Relaxed structures: MgSe/Cd0.4375Mg0.5625S0.8125Se0.1875 on Zn0.4375Mg0.5625Se(001)

Each layer is strained to the substrate's lattice, and an alloy is one quasirandom cell.

Bulk MgSe, strained in its (001) plane (MgSe), relaxed in r2SCAN+rVV10:
{"group": "I-4m2", "cell": {"a": 4.108, "c": 6.09}, "sites": [["Mg", "2d", 0, 0.5, 0.75], ["Se", "2b", 0, 0, 0.5]]}

Bulk Cd0.4375Mg0.5625S0.8125Se0.1875, strained in its (001) plane (7 Cd, 9 Mg, 13 S and 3 Se atoms), relaxed in r2SCAN+rVV10:
32
Lattice="8.2152 0 0 0 8.2152 0 0 0 11.5214" pbc="T T T"
Cd 4.147 4.129 0.609
Cd 8.163 4.128 0.643
Mg 4.108 8.214 0.699
Cd 8.21 8.187 0.746
S 2.13 8.152 2.143
S 6.084 8.158 2.137
Se 2.061 4.132 2.202
S 6.144 4.141 2.186
Cd 6.143 2.022 3.604
Mg 2.163 6.222 3.636
Mg 6.099 6.165 3.566
Cd 2.07 1.962 3.684
Se 0.002 6.236 4.985
S 8.189 1.965 5.114
S 4.145 6.194 5.066
S 4.133 2.042 5.172
Mg 4.165 4.143 6.437
Cd 8.187 4.088 6.505
Mg 4.108 8.208 6.514
Mg 0 0.01 6.573
S 2.066 0.018 7.92
S 6.089 4.163 7.944
S 6.147 8.148 7.875
Se 2.137 4.128 7.996
Cd 6.131 2.023 9.32
Mg 6.134 6.183 9.332
Mg 2.057 1.994 9.386
Mg 2.057 6.269 9.392
S 0.024 2.021 10.75
S 8.187 6.191 10.677
S 4.118 6.261 10.735
S 4.06 1.975 10.795

A superlattice of the two layers (12 Cd, 36 Mg, 19 S and 29 Se atoms), relaxed in r2SCAN:
96
Lattice="8.2152 0 0 0 8.2152 0 0 0 35.5433" pbc="T T T"
Mg 8.199 0.036 0.834
Mg 4.11 4.129 0.758
Mg 8.212 4.075 0.8
Mg 4.125 8.193 0.785
Se 2.065 4.109 2.288
Se 6.15 4.109 2.297
Se 2.068 8.214 2.3
Se 6.149 8.213 2.333
Mg 2.065 2.056 3.809
Mg 6.151 2.062 3.822
Mg 2.055 6.159 3.812
Mg 6.161 6.152 3.825
Se 0.004 2.055 5.323
Se 4.105 2.055 5.343
Se 0.004 6.158 5.333
Se 4.104 6.158 5.336
Mg 0.002 0.002 6.842
Mg 0.002 4.104 6.845
Mg 4.107 4.108 6.853
Mg 4.107 8.212 6.85
Se 2.052 4.107 8.364
Se 6.165 4.107 8.363
Se 2.052 8.213 8.365
Se 6.165 8.213 8.363
Mg 2.053 2.054 9.876
Mg 6.164 2.053 9.876
Mg 2.052 6.158 9.878
Mg 6.164 6.159 9.879
Se 0.002 2.058 11.394
Se 4.107 2.056 11.388
Se 0.002 6.153 11.397
Se 4.107 6.155 11.392
Mg 0.007 -0.001 12.898
Mg 4.103 0 12.895
Mg 0.002 4.104 12.921
Mg 4.108 4.103 12.91
Se 2.055 0.002 14.419
Se 6.162 0.001 14.397
Se 2.06 4.099 14.437
Se 6.158 4.1 14.434
Mg 6.159 2.033 15.935
Mg 2.069 6.164 15.935
Mg 6.151 6.174 15.919
Mg 2.061 2.045 15.953
Se 8.209 2.028 17.445
Se 4.118 6.237 17.446
Se 8.21 6.171 17.408
Se 4.12 1.977 17.456
Cd 4.163 4.108 18.989
Cd 8.155 4.115 19.042
Mg 4.109 0 19.062
Cd 0.005 8.191 19.106
S 2.139 8.164 20.509
S 6.082 8.161 20.498
Se 2.07 4.135 20.581
S 6.141 4.146 20.59
Mg 6.08 6.184 21.94
Cd 6.14 2.015 21.986
Mg 2.146 6.237 22.001
Cd 2.077 1.967 22.064
S 4.127 6.187 23.43
Se 8.206 6.259 23.35
S 8.192 1.972 23.489
S 4.134 2.028 23.558
Mg 4.161 4.137 24.799
Mg 0.004 0.027 24.945
Cd 8.188 4.105 24.865
Mg 4.105 8.185 24.88
S 6.146 8.145 26.23
S 2.069 0.003 26.282
S 6.085 4.171 26.302
Se 2.141 4.113 26.357
Mg 2.071 1.974 27.74
Cd 6.129 2.024 27.668
Mg 6.138 6.187 27.685
Mg 2.07 6.251 27.742
S 8.194 6.195 29.014
S 0.032 2.02 29.09
S 4.125 6.268 29.086
S 4.063 1.962 29.156
Cd 4.144 4.131 30.47
Cd 8.165 4.132 30.497
Mg 4.116 8.205 30.586
Cd 8.209 8.188 30.607
S 6.145 4.156 32.039
S 2.124 8.156 32.013
S 6.092 8.163 32.021
Se 2.057 4.156 32.061
Mg 6.091 6.165 33.432
Cd 2.061 1.98 33.532
Cd 6.15 2.047 33.466
Mg 2.127 6.237 33.509
S 4.128 6.174 34.912
Se 8.196 6.179 34.887
S 4.125 2.043 35.014
S 8.195 2.04 34.99
